Relaxed point defects in SnSi9 (C2/m)

Each is one defect in a periodic cell, named by the atoms that it adds and removes. Nearby atoms may have rearranged, and its site needn't be the most stable one. Unless it was free, the lattice is the bulk crystal's, which may come from another functional.

One Sn vacancy (Si54Sn5, charge +2), loosely relaxed in r2SCAN:
59
Lattice="-9.0546 0 -6.3902 1.1352 -9.8254 -6.3976 -1.1352 -9.8254 6.3976" pbc="T T T"
Sn -7.873 -9.825 -11.457
Si -6.832 -12.057 -8.322
Si -6.821 -7.613 -8.31
Si -3.454 -9.825 -8.193
Si -5.616 -13.896 -7.537
Si -5.619 -5.757 -7.538
Sn -5.561 -9.819 -5.964
Si -5.66 -17.661 -5.174
Si -5.661 -13.871 -5.184
Si -9.053 -11.824 -5.19
Si -2.253 -11.831 -5.166
Si -9.053 -7.827 -5.19
Si -2.252 -7.819 -5.165
Si -5.662 -5.778 -5.185
Si -5.659 -1.989 -5.175
Si -9.058 -15.656 -5.133
Si -9.061 -3.997 -5.137
Si -7.925 -9.827 -4.55
Si -4.519 -11.932 -4.507
Si -4.518 -7.716 -4.506
Si -4.485 -15.764 -4.373
Si -1.117 -13.754 -4.378
Si -7.906 -13.738 -4.369
Si -7.906 -5.915 -4.369
Si -1.115 -5.898 -4.378
Si -4.485 -3.888 -4.373
Si -7.836 -17.51 -4.263
Si -1.264 -9.826 -4.35
Si -7.837 -2.145 -4.271
Si -7.686 -9.825 -2.178
Si -4.609 -11.956 -2.125
Si -4.609 -7.693 -2.124
Si -1.204 -17.493 -2.013
Si -4.52 -15.727 -1.997
Si -1.128 -13.757 -1.998
Si -7.983 -13.701 -1.996
Si -1.01 -9.824 -2.012
Si -7.984 -5.95 -1.997
Si -1.126 -5.895 -1.998
Si -4.519 -3.924 -1.998
Si -1.204 -2.157 -2.014
Sn -3.461 -9.825 -1.275
Si -3.386 -13.788 -1.227
Si -6.778 -11.811 -1.194
Si 0.001 -11.81 -1.172
Si -6.778 -7.841 -1.194
Si 0.006 -7.842 -1.173
Si -3.385 -5.864 -1.227
Si -3.43 -17.649 -1.139
Si -0.007 -15.652 -1.125
Si -0.007 -4 -1.128
Si -3.43 -2.004 -1.14
Si -3.398 -13.826 1.161
Si -3.399 -5.824 1.161
Sn -3.468 -9.825 1.476
Si -2.221 -11.995 2.053
Si -2.22 -7.656 2.055
Si -5.948 -9.826 2.224
Sn -1.079 -9.826 4.983

One Sn vacancy (Si54Sn5, charge -2), relaxed in r2SCAN:
59
Lattice="-9.0546 0 -6.3902 1.1352 -9.8254 -6.3976 -1.1352 -9.8254 6.3976" pbc="T T T"
Sn -7.857 -9.827 -11.458
Si -6.743 -11.878 -8.212
Si -6.742 -7.775 -8.21
Si -3.446 -9.826 -8.127
Si -5.673 -13.874 -7.578
Si -5.673 -5.778 -7.578
Sn -5.663 -9.825 -6.401
Si -5.678 -17.688 -5.171
Si -5.643 -13.875 -5.215
Si -9.057 -11.815 -5.227
Si -2.277 -11.843 -5.176
Si -9.058 -7.837 -5.227
Si -2.278 -7.809 -5.175
Si -5.643 -5.776 -5.214
Si -5.677 -1.963 -5.171
Si -9.035 -15.66 -5.14
Si -9.035 -3.992 -5.141
Si -7.87 -9.826 -4.663
Si -4.576 -11.877 -4.585
Si -4.577 -7.774 -4.584
Si -4.513 -15.778 -4.39
Si -1.116 -13.756 -4.397
Si -7.895 -13.721 -4.398
Si -1.272 -9.826 -4.374
Si -7.895 -5.931 -4.398
Si -1.116 -5.897 -4.397
Si -4.513 -3.874 -4.389
Si -7.849 -17.504 -4.209
Si -7.849 -2.149 -4.21
Si -7.66 -9.827 -2.25
Si -4.602 -11.975 -2.19
Si -4.601 -7.679 -2.188
Si -1.179 -17.479 -2.028
Si -4.556 -15.755 -1.998
Si -1.143 -13.756 -2.01
Si -7.938 -13.701 -2.006
Si -0.989 -9.827 -2.027
Si -7.938 -5.952 -2.006
Si -1.143 -5.898 -2.01
Si -4.556 -3.897 -1.997
Si -1.178 -2.174 -2.029
Si -3.413 -13.817 -1.257
Sn -3.459 -9.827 -1.336
Si -3.414 -5.836 -1.257
Si -3.395 -17.661 -1.165
Si 0.019 -15.65 -1.15
Si -6.772 -11.791 -1.226
Si 0.015 -11.844 -1.224
Si -6.773 -7.863 -1.226
Si 0.015 -7.809 -1.224
Si 0.02 -4.003 -1.151
Si -3.395 -1.991 -1.166
Si -3.416 -13.828 1.144
Si -3.416 -5.825 1.144
Sn -3.473 -9.826 1.431
Si -2.219 -12 2.024
Si -2.219 -7.652 2.025
Si -5.925 -9.826 2.254
Sn -1.057 -9.826 4.963

One Sn vacancy (Si54Sn5, charge +1, atomic moments summing to 0.4 μB), loosely relaxed in r2SCAN:
59
Lattice="-9.0546 0 -6.3902 1.1352 -9.8254 -6.3976 -1.1352 -9.8254 6.3976" pbc="T T T"
Sn -7.87 -9.831 -11.463
Si -6.811 -11.984 -8.314
Si -6.82 -7.65 -8.305
Si -3.492 -9.818 -8.12
Si -5.631 -13.877 -7.553
Si -5.622 -5.781 -7.538
Sn -5.516 -9.807 -5.99
Si -5.666 -17.667 -5.165
Si -5.659 -13.862 -5.198
Si -9.053 -11.822 -5.201
Si -2.251 -11.838 -5.164
Si -9.05 -7.833 -5.194
Si -2.25 -7.808 -5.16
Si -5.658 -5.779 -5.184
Si -5.67 -1.979 -5.163
Si -9.056 -15.65 -5.14
Si -9.061 -4.006 -5.145
Si -7.896 -9.833 -4.581
Si -4.516 -11.931 -4.502
Si -4.515 -7.719 -4.498
Si -4.493 -15.762 -4.374
Si -1.116 -13.764 -4.378
Si -7.9 -13.735 -4.374
Si -7.901 -5.923 -4.371
Si -1.111 -5.891 -4.38
Si -4.493 -3.883 -4.372
Si -7.845 -17.506 -4.263
Si -1.265 -9.825 -4.348
Si -7.85 -2.163 -4.269
Si -7.68 -9.833 -2.195
Si -4.607 -11.959 -2.121
Si -4.609 -7.681 -2.12
Si -1.199 -17.488 -2.014
Si -4.532 -15.735 -1.992
Si -1.138 -13.757 -1.997
Si -7.973 -13.718 -1.995
Si -1.013 -9.829 -2.007
Si -7.969 -5.943 -1.992
Si -1.134 -5.894 -2
Si -4.536 -3.91 -1.992
Si -1.203 -2.161 -2.017
Sn -3.465 -9.821 -1.271
Si -3.394 -13.8 -1.229
Si -6.779 -11.818 -1.191
Si 0.006 -11.828 -1.19
Si -6.78 -7.851 -1.193
Si 0.002 -7.836 -1.181
Si -3.392 -5.85 -1.227
Si -3.416 -17.651 -1.14
Si 0 -15.652 -1.135
Si -0.002 -4.005 -1.136
Si -3.421 -1.998 -1.142
Si -3.404 -13.821 1.162
Si -3.406 -5.828 1.161
Sn -3.485 -9.824 1.484
Si -2.217 -11.994 2.047
Si -2.217 -7.66 2.051
Si -5.953 -9.824 2.266
Sn -1.074 -9.828 4.976

One Sn vacancy (Si54Sn5, charge -1, atomic moments summing to 0.4 μB), relaxed in r2SCAN:
59
Lattice="-9.0546 0 -6.3902 1.1352 -9.8254 -6.3976 -1.1352 -9.8254 6.3976" pbc="T T T"
Sn -7.857 -9.83 -11.475
Si -6.765 -11.886 -8.229
Si -6.771 -7.754 -8.235
Si -3.449 -9.818 -8.135
Si -5.657 -13.867 -7.58
Si -5.654 -5.788 -7.57
Sn -5.662 -9.825 -6.403
Si -5.674 -17.677 -5.178
Si -5.663 -13.866 -5.223
Si -9.063 -11.82 -5.223
Si -2.266 -11.834 -5.188
Si -9.056 -7.838 -5.219
Si -2.269 -7.809 -5.183
Si -5.66 -5.784 -5.213
Si -5.676 -1.969 -5.174
Si -9.042 -15.664 -5.142
Si -9.045 -3.987 -5.141
Si -7.867 -9.834 -4.659
Si -4.549 -11.899 -4.558
Si -4.555 -7.766 -4.565
Si -4.503 -15.765 -4.39
Si -1.121 -13.759 -4.396
Si -7.903 -13.727 -4.394
Si -1.264 -9.822 -4.375
Si -7.903 -5.928 -4.393
Si -1.116 -5.893 -4.396
Si -4.507 -3.883 -4.389
Si -7.846 -17.512 -4.229
Si -7.846 -2.147 -4.222
Si -4.603 -11.967 -2.168
Si -7.661 -9.83 -2.249
Si -4.603 -7.679 -2.175
Si -1.176 -17.478 -2.03
Si -4.548 -15.751 -2.001
Si -1.144 -13.76 -2.01
Si -7.946 -13.713 -2.005
Si -0.998 -9.83 -2.028
Si -7.942 -5.944 -2.006
Si -1.14 -5.893 -2.01
Si -4.548 -3.899 -2.001
Si -1.181 -2.172 -2.031
Si -3.408 -13.814 -1.253
Sn -3.459 -9.822 -1.319
Si -3.405 -5.84 -1.255
Si -3.389 -17.658 -1.171
Si 0.02 -15.651 -1.15
Si -6.775 -11.801 -1.22
Si 0.004 -11.844 -1.218
Si -6.773 -7.858 -1.224
Si 0.001 -7.818 -1.213
Si -3.396 -1.989 -1.174
Si 0.017 -4.002 -1.148
Si -3.415 -13.826 1.145
Si -3.412 -5.826 1.142
Sn -3.474 -9.825 1.441
Si -2.221 -11.999 2.027
Si -2.217 -7.655 2.028
Si -5.924 -9.822 2.25
Sn -1.057 -9.827 4.95

One Sn vacancy (Si54Sn5, charge -3, atomic moments summing to 0.4 μB), relaxed in r2SCAN:
59
Lattice="-9.0546 0 -6.3902 1.1352 -9.8254 -6.3976 -1.1352 -9.8254 6.3976" pbc="T T T"
Sn -7.874 -9.826 -11.441
Si -6.722 -11.866 -8.235
Si -3.461 -9.827 -8.188
Si -6.722 -7.787 -8.234
Si -5.676 -13.864 -7.581
Si -5.676 -5.789 -7.581
Sn -5.661 -9.826 -6.402
Si -5.673 -17.687 -5.175
Si -9.037 -15.656 -5.151
Si -5.64 -13.864 -5.212
Si -9.043 -11.8 -5.215
Si -2.3 -11.838 -5.181
Si -9.043 -7.852 -5.214
Si -2.301 -7.814 -5.181
Si -5.64 -5.787 -5.212
Si -9.037 -3.995 -5.151
Si -5.673 -1.965 -5.175
Si -4.597 -11.864 -4.56
Si -7.855 -9.826 -4.606
Si -4.598 -7.787 -4.559
Si -4.517 -15.772 -4.391
Si -7.893 -13.722 -4.4
Si -1.12 -13.744 -4.398
Si -1.286 -9.826 -4.372
Si -7.893 -5.93 -4.401
Si -1.12 -5.908 -4.398
Si -4.517 -3.88 -4.39
Si -7.853 -17.496 -4.218
Si -7.853 -2.156 -4.219
Si -4.596 -11.983 -2.178
Si -7.69 -9.826 -2.213
Si -4.596 -7.669 -2.178
Si -1.185 -17.477 -2.028
Si -4.558 -15.756 -1.995
Si -7.934 -13.706 -2.005
Si -1.141 -13.746 -2.007
Si -0.976 -9.827 -2.03
Si -7.934 -5.947 -2.006
Si -1.141 -5.907 -2.007
Si -4.558 -3.897 -1.995
Si -1.184 -2.176 -2.029
Sn -3.443 -9.826 -1.353
Si -3.409 -17.678 -1.18
Si 0.02 -15.646 -1.16
Si -3.413 -13.822 -1.243
Si -6.776 -11.791 -1.222
Si 0.037 -11.839 -1.221
Si -6.777 -7.862 -1.222
Si 0.036 -7.814 -1.221
Si -3.413 -5.832 -1.243
Si 0.021 -4.007 -1.16
Si -3.409 -1.975 -1.18
Si -3.416 -13.833 1.156
Si -3.416 -5.819 1.156
Sn -3.458 -9.826 1.402
Si -2.212 -12.001 2.023
Si -2.212 -7.652 2.024
Si -5.894 -9.826 2.214
Sn -1.073 -9.826 4.99

One Si vacancy (Si53Sn6, charge +2), loosely relaxed in r2SCAN:
59
Lattice="-9.0546 0 -6.3902 1.1352 -9.8254 -6.3976 -1.1352 -9.8254 6.3976" pbc="T T T"
Sn -8.05 -9.825 -11.301
Si -3.231 -9.824 -8.523
Si -6.956 -11.964 -8.415
Si -6.955 -7.684 -8.414
Sn -5.681 -9.825 -7.771
Si -5.709 -13.808 -7.539
Si -5.71 -5.841 -7.539
Si -5.694 -17.653 -5.199
Si -9.084 -15.638 -5.21
Si -5.692 -13.842 -5.166
Si -9.058 -11.843 -5.153
Si -2.317 -11.846 -5.242
Si -9.058 -7.805 -5.152
Si -2.318 -7.802 -5.243
Si -5.692 -5.806 -5.166
Si -9.084 -4.011 -5.21
Si -5.693 -1.996 -5.199
Sn -5.647 -9.823 -5.047
Si -4.537 -15.749 -4.39
Si -7.914 -13.757 -4.368
Si -1.125 -13.712 -4.392
Si -7.914 -5.893 -4.367
Si -1.125 -5.939 -4.391
Si -4.537 -3.901 -4.389
Si -7.918 -17.483 -4.347
Si -4.479 -11.996 -4.326
Si -8.091 -9.825 -4.331
Si -1.498 -9.825 -4.345
Si -4.478 -7.652 -4.324
Si -7.918 -2.168 -4.348
Si -1.216 -17.482 -2.059
Si -1.216 -2.165 -2.058
Si -4.632 -15.766 -2.023
Si -1.156 -13.791 -2.01
Si -7.895 -13.727 -1.991
Si -4.439 -11.972 -1.98
Si -7.798 -9.823 -1.999
Si -4.436 -7.682 -1.978
Si -7.894 -5.921 -1.99
Si -1.157 -5.856 -2.01
Si -4.631 -3.881 -2.023
Sn -2.034 -9.821 -1.74
Si -3.422 -17.639 -1.229
Si 0.046 -15.686 -1.189
Si -3.39 -13.906 -1.16
Si -6.705 -11.779 -1.182
Si -6.703 -7.869 -1.182
Si -3.393 -5.745 -1.16
Si 0.046 -3.963 -1.189
Si -3.423 -2.011 -1.228
Si -0.125 -11.862 -1.129
Si -0.125 -7.785 -1.128
Sn -3.326 -9.826 1.133
Si -3.431 -13.879 1.2
Si -3.431 -5.771 1.2
Si -5.788 -9.825 1.926
Si -2.218 -12.037 1.997
Si -2.218 -7.615 1.996
Sn -1.198 -9.824 5.131

One Si vacancy (Si53Sn6, charge -2), relaxed in r2SCAN:
59
Lattice="-9.0546 0 -6.3902 1.1352 -9.8254 -6.3976 -1.1352 -9.8254 6.3976" pbc="T T T"
Sn -8.092 -9.824 -11.274
Si -3.237 -9.825 -8.519
Si -6.968 -11.991 -8.389
Si -6.969 -7.657 -8.387
Sn -5.701 -9.824 -7.769
Si -5.705 -13.826 -7.569
Si -5.704 -5.822 -7.57
Si -5.669 -17.678 -5.211
Si -9.083 -15.638 -5.194
Si -5.69 -13.861 -5.197
Si -9.062 -11.854 -5.173
Si -2.329 -11.838 -5.241
Si -9.062 -7.793 -5.176
Si -2.33 -7.812 -5.24
Si -5.691 -5.787 -5.198
Si -9.082 -4.011 -5.196
Si -5.669 -1.972 -5.212
Sn -5.639 -9.824 -5.034
Si -4.529 -15.758 -4.4
Si -7.914 -13.746 -4.366
Si -1.138 -13.714 -4.379
Si -7.915 -5.903 -4.365
Si -1.139 -5.935 -4.378
Si -4.529 -3.892 -4.4
Si -7.912 -17.494 -4.334
Si -4.504 -12.034 -4.328
Si -8.1 -9.823 -4.341
Si -1.555 -9.825 -4.283
Si -4.505 -7.614 -4.328
Si -7.912 -2.155 -4.336
Si -1.196 -17.485 -2.026
Si -4.592 -15.758 -2.014
Si -1.148 -13.792 -1.978
Si -7.898 -13.699 -1.982
Si -4.357 -11.87 -1.995
Si -7.777 -9.825 -2.001
Si -4.358 -7.78 -1.995
Si -7.898 -5.95 -1.982
Si -1.148 -5.859 -1.976
Si -4.593 -3.891 -2.013
Si -1.195 -2.163 -2.026
Sn -2.256 -9.826 -1.682
Si -3.429 -17.649 -1.231
Si 0.022 -15.677 -1.18
Si -3.408 -13.88 -1.195
Si -6.667 -11.79 -1.219
Si -0.179 -11.8 -1.164
Si -6.669 -7.86 -1.219
Si -0.18 -7.853 -1.166
Si -3.409 -5.77 -1.194
Si 0.022 -3.973 -1.182
Si -3.428 -2.001 -1.233
Sn -3.229 -9.825 1.067
Si -3.415 -13.856 1.185
Si -3.414 -5.793 1.185
Si -5.705 -9.825 1.919
Si -2.224 -12.01 2.037
Si -2.223 -7.64 2.036
Sn -1.184 -9.823 5.149

One Si vacancy (Si53Sn6, charge -4), loosely relaxed in r2SCAN:
59
Lattice="-9.0546 0 -6.3902 1.1352 -9.8254 -6.3976 -1.1352 -9.8254 6.3976" pbc="T T T"
Sn -7.752 -9.695 -11.362
Si -6.738 -11.936 -8.409
Si -3.349 -9.834 -8.387
Sn -5.929 -9.449 -8.028
Si -8.765 -7.849 -7.663
Si -5.754 -6.01 -7.717
Si -5.639 -13.838 -7.594
Sn -5.587 -9.806 -5.288
Si -9.018 -7.837 -5.267
Si -5.607 -5.786 -5.33
Si -5.7 -17.651 -5.179
Si -8.94 -15.707 -5.182
Si -5.621 -13.859 -5.215
Si -8.985 -11.82 -5.206
Si -2.202 -11.806 -5.205
Si -2.208 -7.833 -5.201
Si -8.997 -4.035 -5.227
Si -5.617 -1.997 -5.194
Si -4.471 -15.77 -4.39
Si -7.87 -13.747 -4.392
Si -1.057 -13.728 -4.41
Si -4.453 -11.973 -4.408
Si -7.995 -9.809 -4.39
Si -1.183 -9.822 -4.352
Si -4.451 -7.637 -4.416
Si -7.838 -5.945 -4.421
Si -1.02 -5.934 -4.393
Si -4.477 -3.925 -4.396
Si -7.845 -2.168 -4.355
Si -7.745 -17.394 -3.911
Si -4.578 -12.031 -2.054
Si -7.738 -9.825 -2.057
Si -4.548 -7.643 -2.062
Si -1.171 -17.47 -2.027
Si -4.581 -15.746 -1.989
Si -7.869 -13.797 -1.997
Si -1.092 -13.717 -2.014
Si -0.931 -9.775 -2.015
Si -1.062 -6.013 -1.986
Si -7.911 -5.925 -2.019
Si -4.522 -3.882 -1.999
Si -1.134 -2.206 -2.024
Sn -3.383 -9.849 -1.385
Si -3.403 -17.673 -1.217
Si 0.039 -15.628 -1.172
Si -3.353 -13.875 -1.215
Si -6.795 -11.846 -1.216
Si 0.066 -11.8 -1.233
Si -6.755 -7.833 -1.193
Si -3.334 -5.791 -1.221
Si 0.065 -4.07 -1.215
Si -3.377 -1.964 -1.212
Si -3.354 -13.872 1.178
Si -3.367 -5.803 1.168
Sn -3.35 -9.829 1.332
Si -2.157 -12.017 2.023
Si -2.155 -7.645 2.029
Si -5.785 -9.81 2.058
Sn -1.121 -9.827 5.1

One Si vacancy (Si53Sn6, charge -1, atomic moments summing to 0.4 μB), loosely relaxed in r2SCAN:
59
Lattice="-9.0546 0 -6.3902 1.1352 -9.8254 -6.3976 -1.1352 -9.8254 6.3976" pbc="T T T"
Sn -8.092 -9.824 -11.264
Si -3.228 -9.825 -8.524
Si -6.954 -11.986 -8.396
Si -6.955 -7.66 -8.393
Sn -5.684 -9.823 -7.777
Si -5.699 -13.828 -7.564
Si -5.698 -5.821 -7.563
Si -5.671 -17.672 -5.205
Si -9.082 -15.638 -5.196
Si -5.69 -13.862 -5.194
Si -9.064 -11.849 -5.16
Si -2.325 -11.838 -5.246
Si -9.063 -7.798 -5.162
Si -2.324 -7.813 -5.244
Si -5.689 -5.787 -5.193
Si -9.082 -4.01 -5.197
Si -5.669 -1.976 -5.207
Sn -5.645 -9.825 -5.043
Si -4.526 -15.755 -4.398
Si -7.913 -13.751 -4.37
Si -1.136 -13.712 -4.388
Si -7.913 -5.899 -4.37
Si -1.137 -5.937 -4.388
Si -4.525 -3.895 -4.398
Si -7.911 -17.493 -4.337
Si -4.501 -12.028 -4.345
Si -8.097 -9.824 -4.33
Si -1.555 -9.826 -4.278
Si -4.5 -7.624 -4.344
Si -7.91 -2.156 -4.34
Si -1.198 -17.474 -2.025
Si -4.596 -15.749 -2.017
Si -1.158 -13.775 -1.991
Si -7.899 -13.706 -1.988
Si -4.391 -11.886 -2.011
Si -7.789 -9.825 -1.993
Si -4.393 -7.761 -2.009
Si -7.899 -5.942 -1.988
Si -1.156 -5.873 -1.99
Si -4.597 -3.9 -2.017
Si -1.198 -2.173 -2.027
Sn -2.313 -9.827 -1.688
Si -3.423 -17.641 -1.232
Si 0.032 -15.665 -1.178
Si -3.399 -13.869 -1.187
Si -6.68 -11.789 -1.21
Si -0.146 -11.806 -1.15
Si -6.681 -7.861 -1.208
Si -0.149 -7.846 -1.151
Si -3.398 -5.781 -1.185
Si 0.032 -3.984 -1.178
Si -3.423 -2.01 -1.233
Sn -3.236 -9.823 1.082
Si -3.413 -13.854 1.19
Si -3.414 -5.795 1.191
Si -5.711 -9.825 1.917
Si -2.224 -12.008 2.039
Si -2.223 -7.64 2.04
Sn -1.192 -9.824 5.156

One Si vacancy (Si53Sn6, charge -3, atomic moments summing to 0.4 μB), loosely relaxed in r2SCAN:
59
Lattice="-9.0546 0 -6.3902 1.1352 -9.8254 -6.3976 -1.1352 -9.8254 6.3976" pbc="T T T"
Sn -7.753 -9.67 -11.333
Si -6.753 -11.968 -8.399
Si -3.347 -9.84 -8.395
Sn -5.94 -9.472 -7.987
Si -5.841 -6.045 -7.84
Si -5.625 -13.859 -7.595
Si -8.734 -7.811 -7.608
Si -5.649 -5.838 -5.38
Si -5.649 -17.655 -5.184
Si -8.937 -15.678 -5.151
Si -5.613 -13.861 -5.223
Si -9.006 -11.797 -5.213
Si -2.194 -11.812 -5.203
Sn -5.609 -9.82 -5.244
Si -9.018 -7.827 -5.229
Si -2.215 -7.83 -5.201
Si -9.003 -4.016 -5.221
Si -5.613 -2.006 -5.198
Si -4.446 -15.762 -4.407
Si -7.867 -13.704 -4.41
Si -1.056 -13.731 -4.4
Si -4.442 -11.981 -4.416
Si -8.01 -9.808 -4.371
Si -4.463 -7.649 -4.425
Si -7.848 -5.931 -4.411
Si -1.025 -5.934 -4.39
Si -4.491 -3.957 -4.44
Si -1.186 -9.81 -4.348
Si -7.837 -2.159 -4.349
Si -7.676 -17.349 -3.925
Si -4.546 -12.01 -2.063
Si -4.548 -7.654 -2.068
Si -1.166 -17.464 -2.022
Si -4.602 -15.784 -2.018
Si -7.898 -13.77 -2.026
Si -1.113 -13.743 -2.002
Si -7.737 -9.844 -2.05
Si -0.892 -9.754 -2.008
Si -1.048 -5.988 -1.987
Si -7.908 -5.938 -2.018
Si -4.513 -3.925 -2.029
Si -1.148 -2.167 -2.013
Sn -3.351 -9.828 -1.376
Si -3.405 -17.681 -1.217
Si 0.051 -15.637 -1.154
Si -3.387 -13.885 -1.21
Si -6.76 -11.851 -1.21
Si 0.044 -11.808 -1.23
Si -6.756 -7.85 -1.195
Si -3.326 -5.817 -1.223
Si 0.042 -4.03 -1.208
Si -3.395 -1.985 -1.219
Si -3.353 -13.867 1.184
Si -3.347 -5.804 1.165
Sn -3.348 -9.819 1.343
Si -2.168 -11.999 2.031
Si -2.16 -7.646 2.034
Si -5.772 -9.83 2.055
Sn -1.109 -9.801 5.111

One interstitial Sn atom (Si54Sn7, charge +2), loosely relaxed in r2SCAN:
61
Lattice="-9.0546 0 -6.3902 1.1352 -9.8254 -6.3976 -1.1352 -9.8254 6.3976" pbc="T T T"
Sn -7.865 -9.796 -11.466
Si -6.728 -12.012 -8.457
Si -3.235 -9.803 -8.457
Si -6.787 -7.587 -8.434
Sn -5.666 -9.792 -7.759
Si -5.59 -13.843 -7.582
Si -5.621 -5.749 -7.603
Si -2.247 -11.826 -5.268
Si -2.253 -7.776 -5.267
Si -5.64 -17.626 -5.224
Si -9.032 -15.606 -5.225
Si -5.636 -13.82 -5.219
Si -8.987 -11.821 -5.163
Si -8.991 -7.773 -5.164
Si -5.648 -5.753 -5.247
Si -9.036 -4.009 -5.225
Si -5.637 -1.973 -5.216
Sn -5.599 -9.808 -5.057
Si -1.297 -9.802 -4.588
Si -7.849 -17.44 -4.373
Si -4.486 -15.724 -4.443
Si -7.865 -13.733 -4.377
Si -1.079 -13.703 -4.442
Si -4.427 -11.986 -4.386
Si -8.032 -9.792 -4.376
Si -4.465 -7.596 -4.442
Si -7.861 -5.871 -4.377
Si -1.062 -5.926 -4.405
Si -4.492 -3.878 -4.415
Si -7.855 -2.164 -4.39
Si -1.164 -17.464 -2.061
Si -4.555 -15.778 -2.081
Si -1.115 -13.782 -2.062
Si -7.738 -9.796 -2.064
Sn -0.922 -9.768 -2.089
Si -4.656 -7.412 -2.127
Si -7.918 -13.696 -2.011
Si -4.563 -12.017 -2.031
Si -7.94 -5.87 -2.002
Si -1.116 -5.858 -2.027
Si -4.518 -3.876 -2.04
Si -1.163 -2.143 -1.988
Sn -3.631 -9.614 -1.414
Si -3.385 -17.634 -1.258
Si 0.02 -15.645 -1.199
Si -3.367 -13.933 -1.22
Si 0.132 -11.952 -1.179
Si -6.784 -11.79 -1.207
Si -6.825 -7.78 -1.221
Si -3.334 -5.733 -1.207
Si 0.037 -3.981 -1.203
Si -3.403 -1.974 -1.247
Si 0.101 -7.642 -1.134
Si -2.376 -11.716 -0.455
Si -3.385 -13.872 1.185
Si -3.384 -5.762 1.156
Sn -3.38 -9.753 1.387
Si -5.828 -9.802 2.026
Si -2.159 -7.576 2.001
Si -2.18 -12.004 2.057
Sn -1.116 -9.8 5.013

One interstitial Sn atom (Si54Sn7, charge +4), loosely relaxed in r2SCAN:
61
Lattice="-9.0546 0 -6.3902 1.1352 -9.8254 -6.3976 -1.1352 -9.8254 6.3976" pbc="T T T"
Sn -7.846 -9.756 -11.48
Sn -5.828 -9.626 -8.934
Si -6.926 -12.125 -8.554
Si -3.155 -9.795 -8.457
Si -6.945 -7.34 -8.547
Si -5.644 -13.931 -7.609
Si -5.602 -5.712 -7.593
Sn -4.9 -11.293 -6.859
Si -5.688 -17.551 -5.259
Si -9.128 -15.487 -5.308
Si -9.103 -4.034 -5.287
Si -5.667 -1.992 -5.262
Si -5.683 -13.826 -5.21
Si -9.094 -11.798 -5.244
Si -2.221 -11.78 -5.183
Si -9.091 -7.753 -5.241
Si -2.248 -7.809 -5.223
Si -5.686 -5.754 -5.242
Si -7.918 -17.274 -4.492
Si -8.204 -9.777 -4.483
Sn -5.697 -9.759 -4.548
Si -7.882 -2.218 -4.499
Si -4.497 -15.708 -4.405
Si -7.924 -13.664 -4.413
Si -1.116 -13.706 -4.417
Si -1.256 -9.779 -4.391
Si -4.447 -7.535 -4.367
Si -7.913 -5.886 -4.437
Si -1.123 -5.902 -4.409
Si -4.518 -3.87 -4.43
Si -4.422 -12.043 -4.2
Si -1.182 -17.432 -2.054
Si -1.149 -13.678 -2.055
Si -7.626 -9.788 -2.133
Si -0.977 -9.779 -2.069
Si -7.983 -5.951 -2.076
Si -1.079 -2.158 -2.073
Si -4.528 -15.712 -2.032
Si -7.933 -13.681 -2.04
Si -4.548 -7.551 -2.032
Si -1.141 -5.888 -2.045
Si -4.516 -3.882 -2.049
Si -4.522 -12.04 -1.888
Sn -3.432 -9.775 -1.372
Si -0.011 -15.561 -1.261
Si -3.4 -17.606 -1.206
Si -6.77 -11.808 -1.235
Si -0.038 -11.772 -1.233
Si -6.764 -7.775 -1.25
Si -0.03 -7.795 -1.226
Si -3.347 -5.746 -1.171
Si 0.035 -4.027 -1.243
Si -3.297 -1.985 -1.221
Si -3.336 -13.879 -1.142
Si -3.416 -13.861 1.205
Si -3.413 -5.75 1.179
Sn -3.392 -9.79 1.349
Si -2.258 -11.995 1.998
Si -5.937 -9.775 1.985
Si -2.248 -7.598 2.011
Sn -1.065 -9.773 4.948

One interstitial Sn atom (Si54Sn7, charge -2), loosely relaxed in r2SCAN:
61
Lattice="-9.0546 0 -6.3902 1.1352 -9.8254 -6.3976 -1.1352 -9.8254 6.3976" pbc="T T T"
Sn -7.872 -9.795 -11.403
Si -6.914 -12.157 -8.506
Si -3.099 -9.815 -8.476
Si -6.973 -7.3 -8.525
Si -5.663 -13.93 -7.602
Sn -7.185 -9.63 -7.616
Si -5.614 -5.722 -7.568
Sn -4.845 -11.016 -7.112
Si -9.054 -15.581 -5.252
Si -9.048 -11.832 -5.254
Si -9.078 -7.759 -5.26
Si -5.653 -17.615 -5.219
Si -5.647 -13.841 -5.229
Si -2.212 -11.819 -5.212
Si -2.224 -7.803 -5.202
Si -5.665 -5.744 -5.213
Si -9.051 -4.026 -5.24
Si -5.645 -1.984 -5.227
Sn -5.59 -9.742 -4.747
Si -8.104 -9.788 -4.452
Si -7.872 -17.402 -4.407
Si -4.496 -15.732 -4.392
Si -7.885 -13.699 -4.403
Si -1.092 -13.722 -4.394
Si -1.269 -9.811 -4.356
Si -7.902 -5.915 -4.407
Si -1.097 -5.886 -4.419
Si -4.494 -3.872 -4.397
Si -7.859 -2.183 -4.421
Si -4.431 -12.031 -4.336
Si -4.417 -7.526 -4.34
Si -7.732 -9.814 -2.083
Si -1.229 -5.768 -2.05
Si -1.069 -2.175 -2.054
Si -1.171 -17.472 -2.03
Si -4.537 -15.753 -2.008
Si -1.174 -13.812 -2.019
Si -7.897 -13.687 -2.005
Si -4.526 -12.03 -2.001
Si -0.872 -9.789 -2.042
Si -4.539 -7.623 -2.02
Si -7.929 -5.995 -2.026
Si -4.55 -3.886 -2.013
Sn -3.349 -9.826 -1.367
Si -3.384 -17.632 -1.194
Si 0.02 -15.641 -1.208
Si -3.382 -13.884 -1.171
Si -0.071 -11.903 -1.241
Si -6.76 -11.785 -1.218
Si -6.763 -7.85 -1.222
Si -0.126 -7.609 -1.249
Si -3.425 -5.755 -1.176
Si 0.061 -4.018 -1.203
Si -3.258 -2.013 -1.232
Si -3.39 -13.84 1.172
Si -3.398 -5.766 1.179
Sn -3.389 -9.803 1.362
Si -2.196 -11.995 2.013
Si -5.859 -9.792 2.036
Si -2.222 -7.609 2.036
Sn -1.126 -9.802 5.05
